Relaxed structures: I41/amd In2S3(001) on Pnma Ba3GeO(010)

1 cell of In2S3(001) on 1 of Ba3GeO(010), with [100] along [001]; the film is strained by −0.7% and −1.8% in the plane and +1.6% along its normal. The learned potential PET-MAD placed the film on the substrate, for up to three pairs of terminations. DFT then relaxed up to 6 Å on each side of the interface, with the rest of the substrate held and the rest of the film rigid, and the same atoms of each slab alone.

The interface (30 Ba, 10 Ge, 24 In, 10 O and 36 S atoms), relaxed in r2SCAN+rVV10:
110
Lattice="7.5074 0 0 0 7.5859 0 0 0 64" pbc="T T F"
Ba 5.199 1.669 6.624
O 4.145 3.684 6.562
Ba 5.694 5.381 6.732
Ba 2.91 3.92 8.702
Ba 0.664 0.147 8.883
Ge 7.208 3.423 8.86
Ge 3.862 7.307 8.959
Ba 5.333 1.646 11.115
Ba 5.843 5.399 11.09
O 0.057 7.572 11.444
O 3.684 3.782 11.539
Ba 1.61 2.164 11.935
Ba 2.143 5.957 11.935
Ge 3.682 0.236 14.207
Ba 4.296 3.687 14.207
Ge 0.071 4.029 14.207
Ba 6.965 7.48 14.207
Ba 1.61 2.164 16.48
Ba 2.143 5.957 16.48
O 0 0 16.883
O 3.754 3.793 16.883
Ba 5.364 1.629 17.285
Ba 5.897 5.422 17.285
Ba 0.542 0.106 19.558
Ge 7.436 3.557 19.558
Ba 3.212 3.899 19.558
Ge 3.825 7.35 19.558
Ba 5.364 1.629 21.831
Ba 5.897 5.422 21.831
O 0 0 22.233
O 3.754 3.793 22.233
Ba 1.61 2.164 22.636
Ba 2.143 5.957 22.636
Ge 3.682 0.236 24.908
Ba 4.296 3.687 24.908
Ge 0.071 4.029 24.908
Ba 6.965 7.48 24.908
Ba 1.61 2.164 27.181
Ba 2.143 5.957 27.181
O 3.754 3.825 27.533
O 0.011 0.033 27.657
Ba 5.787 5.546 27.929
Ba 5.355 1.754 27.999
Ge 0.05 3.638 29.761
Ge 3.768 7.415 30.103
Ba 0.407 0.111 30.253
Ba 3.23 3.959 30.488
Ba 6.504 4.144 32.642
O 4.069 3.474 32.809
Ba 3.85 0.757 33.251
S 1.598 6.006 34.601
S 1.517 2.352 34.74
In 3.602 4.113 34.758
S 5.354 6.001 35.204
S 5.496 2.37 35.394
In 7.403 4.234 35.743
In 1.311 0.341 36.219
S 3.328 4.167 37.609
S 3.252 0.386 37.845
In 5.068 6.101 37.85
S 6.994 0.321 37.925
In 5.126 2.245 37.899
S 6.993 4.199 38.16
In 1.666 4.164 39.443
S 5.101 2.22 40.441
S 5.098 6.101 40.444
In 3.369 0.366 40.594
In 6.831 0.37 40.597
S 1.343 2.106 40.758
S 1.348 6.213 40.761
S 3.071 0.366 43.239
S 7.136 0.364 43.238
In 1.353 2.407 43.403
In 1.345 5.906 43.401
S 3.189 4.158 43.557
S 7.018 4.157 43.557
In 5.104 0.367 44.636
S 1.356 2.297 46.07
In 3.226 4.162 46.125
In 6.982 4.158 46.124
S 1.344 6.022 46.071
S 5.108 2.299 46.176
S 5.098 6.02 46.175
In 1.352 0.367 47.615
S 3.261 4.158 48.694
S 6.947 4.16 48.692
In 5.108 2.411 48.845
In 5.099 5.906 48.842
S 3.387 0.365 49.012
S 6.823 0.368 49.009
S 5.102 2.107 51.486
S 5.102 6.21 51.484
In 3.083 0.368 51.654
In 7.123 0.362 51.653
S 1.35 2.215 51.811
S 1.348 6.1 51.808
In 5.103 4.16 52.865
S 3.136 4.154 54.307
S 7.068 4.154 54.31
S 3.235 0.362 54.36
S 6.966 0.361 54.358
In 1.347 2.174 54.388
In 1.348 6.132 54.386
In 5.102 0.365 56.063
In 3.223 4.157 56.842
In 6.976 4.158 56.843
S 1.347 2.387 56.947
S 1.347 5.927 56.947
S 5.098 2.451 57.435
S 5.1 5.864 57.432

The strained slab of I41/amd In2S3(001) alone (24 In and 36 S atoms), relaxed in r2SCAN+rVV10:
60
Lattice="7.5074 0 0 0 7.5859 0 0 0 35.84" pbc="T T F"
S 1.429 2.452 6.611
S 1.429 5.861 6.611
S 5.183 2.391 7.094
S 5.183 5.922 7.095
In 3.307 4.157 7.19
In 7.06 4.157 7.19
In 1.429 0.364 7.976
S 3.296 0.363 9.681
S 7.07 0.362 9.681
In 5.183 2.19 9.653
S 3.382 4.155 9.735
S 6.984 4.156 9.734
In 5.183 6.12 9.655
In 1.429 4.157 11.213
S 5.183 2.217 12.232
S 5.18 6.098 12.235
In 3.451 0.363 12.386
In 6.914 0.367 12.388
S 1.426 2.103 12.549
S 1.43 6.21 12.552
S 3.154 0.363 15.03
S 7.219 0.362 15.03
In 1.435 2.404 15.194
In 1.428 5.903 15.193
S 3.271 4.155 15.349
S 7.1 4.154 15.348
In 5.186 0.364 16.427
S 1.438 2.294 17.862
In 3.308 4.159 17.916
In 7.064 4.155 17.916
S 1.427 6.019 17.863
S 5.19 2.297 17.968
S 5.18 6.018 17.966
In 1.434 0.365 19.407
S 3.344 4.155 20.485
S 7.029 4.157 20.484
In 5.191 2.409 20.636
In 5.181 5.903 20.634
S 3.469 0.362 20.803
S 6.906 0.365 20.8
S 5.185 2.104 23.278
S 5.184 6.207 23.276
In 3.165 0.366 23.445
In 7.205 0.359 23.444
S 1.432 2.212 23.603
S 1.43 6.097 23.599
In 5.186 4.157 24.656
S 7.048 0.358 26.149
S 3.219 4.151 26.098
S 7.151 4.151 26.101
S 3.317 0.36 26.151
In 1.429 2.172 26.179
In 1.43 6.129 26.177
In 5.184 0.363 27.855
In 3.305 4.154 28.634
In 7.059 4.155 28.634
S 1.429 2.384 28.738
S 1.429 5.925 28.738
S 5.181 2.448 29.227
S 5.182 5.861 29.223
